Relaxed structures: Fm-3m Mg2Si(110) on Fm-3m Xe(110)

2 cells of Mg2Si(110) on 2 of Xe(110), with [1-12] along [1-1-2]; the film is strained by −3.2% and −3.2% in the plane and +1.6% along its normal. The learned potential PET-MAD placed the film on the substrate, for up to three pairs of terminations. DFT then relaxed up to 6 Å on each side of the interface, with the rest of the substrate held and the rest of the film rigid, and the same atoms of each slab alone.

The interface (40 Mg, 20 Si and 18 Xe atoms), relaxed in r2SCAN+rVV10:
78
Lattice="4.3282 6.1209 0 -4.3282 6.1209 0 0 0 56" pbc="T T F"
Xe -0.021 6.123 7.493
Xe 4.308 6.123 7.493
Xe 2.14 3.061 9.751
Xe 2.14 9.181 9.751
Xe -0.026 6.117 11.961
Xe 4.302 6.117 11.961
Xe -2.164 3.061 14.183
Xe 2.164 3.061 14.183
Xe 0 0 16.347
Xe 0 6.121 16.347
Xe -2.164 3.061 18.511
Xe 2.164 3.061 18.511
Xe -4.324 6.119 20.71
Xe 0.004 6.128 20.716
Xe -2.15 9.196 22.947
Xe -2.146 3.072 22.967
Xe -4.308 6.141 24.993
Xe 0.023 6.149 24.996
Si -2.125 3.088 28.014
Si -2.125 9.208 28.014
Mg 0.039 1.65 28.166
Mg 0.039 4.525 28.167
Mg 0.039 7.771 28.167
Mg 0.039 10.646 28.167
Mg -2.125 4.575 30.329
Mg 2.203 4.574 30.329
Si -4.289 6.147 30.308
Si 0.039 6.147 30.308
Mg -2.125 7.72 30.328
Mg 2.203 7.72 30.328
Mg 0.039 1.546 32.609
Si -2.126 3.085 32.62
Mg 0.038 4.625 32.608
Mg 0.039 7.667 32.609
Si -2.126 9.206 32.62
Mg 0.038 10.746 32.608
Mg -2.126 4.599 34.877
Mg 2.202 4.599 34.877
Si -4.29 6.145 34.877
Si 0.038 6.144 34.877
Mg -2.126 7.69 34.877
Mg 2.202 7.69 34.877
Mg 0.038 1.538 37.147
Si -2.126 3.084 37.147
Mg 0.038 4.629 37.148
Mg 0.038 7.659 37.147
Si -2.126 9.205 37.147
Mg 0.038 10.75 37.148
Mg -2.126 4.599 39.418
Mg 2.202 4.599 39.418
Si -4.29 6.145 39.418
Si 0.038 6.144 39.418
Mg -2.126 7.69 39.418
Mg 2.202 7.69 39.418
Mg 0.038 1.538 41.688
Si -2.126 3.084 41.688
Mg 0.038 4.629 41.688
Mg 0.038 7.659 41.688
Si -2.126 9.205 41.688
Mg 0.038 10.75 41.688
Mg -2.126 4.599 43.959
Mg 2.202 4.599 43.959
Si -4.29 6.145 43.959
Si 0.038 6.144 43.959
Mg -2.126 7.69 43.959
Mg 2.202 7.69 43.959
Mg 0.04 1.514 46.244
Mg 0.04 4.655 46.246
Mg 0.04 7.635 46.244
Mg 0.04 10.776 46.246
Si -2.124 3.085 46.251
Si -2.124 9.206 46.251
Mg -2.126 4.695 48.412
Mg 2.202 4.695 48.412
Mg -2.126 7.588 48.407
Mg 2.202 7.588 48.407
Si -4.292 6.144 48.534
Si 0.036 6.144 48.534

The strained slab of Fm-3m Mg2Si(110) alone (40 Mg and 20 Si atoms), relaxed in r2SCAN+rVV10:
60
Lattice="4.3282 6.1209 0 -4.3282 6.1209 0 0 0 33.6" pbc="T T F"
Si -2.126 3.082 6.542
Si -2.126 9.203 6.542
Mg 0.038 1.637 6.652
Mg 0.038 4.528 6.654
Mg 0.038 7.758 6.652
Mg 0.038 10.648 6.654
Mg -2.126 4.572 8.843
Mg 2.202 4.572 8.843
Si -4.29 6.143 8.817
Si 0.038 6.143 8.817
Mg -2.126 7.713 8.842
Mg 2.202 7.713 8.842
Mg 0.037 1.543 11.12
Si -2.127 3.082 11.127
Mg 0.037 4.621 11.12
Mg 0.037 7.664 11.12
Si -2.127 9.203 11.127
Mg 0.037 10.742 11.12
Mg -2.129 4.597 13.384
Mg 2.2 4.597 13.384
Si -4.293 6.143 13.383
Si 0.036 6.143 13.383
Mg -2.128 7.688 13.384
Mg 2.2 7.688 13.384
Mg 0.036 1.536 15.654
Si -2.128 3.082 15.654
Mg 0.036 4.627 15.654
Mg 0.035 7.657 15.654
Si -2.128 9.203 15.654
Mg 0.036 10.748 15.654
Mg -2.129 4.597 17.924
Mg 2.2 4.597 17.924
Si -4.293 6.143 17.924
Si 0.036 6.143 17.924
Mg -2.128 7.688 17.924
Mg 2.2 7.688 17.924
Mg 0.036 1.536 20.195
Si -2.128 3.082 20.195
Mg 0.036 4.627 20.195
Mg 0.035 7.657 20.195
Si -2.128 9.203 20.195
Mg 0.036 10.748 20.195
Mg -2.129 4.597 22.465
Mg 2.2 4.597 22.465
Si -4.293 6.143 22.465
Si 0.036 6.143 22.465
Mg -2.128 7.688 22.465
Mg 2.2 7.688 22.465
Mg 0.037 1.512 24.75
Si -2.127 3.083 24.757
Mg 0.037 4.653 24.752
Mg 0.037 7.633 24.75
Si -2.127 9.204 24.757
Mg 0.037 10.774 24.752
Mg -2.129 4.693 26.918
Mg 2.199 4.693 26.918
Mg -2.129 7.587 26.914
Mg 2.199 7.587 26.914
Si -4.295 6.142 27.041
Si 0.033 6.142 27.041
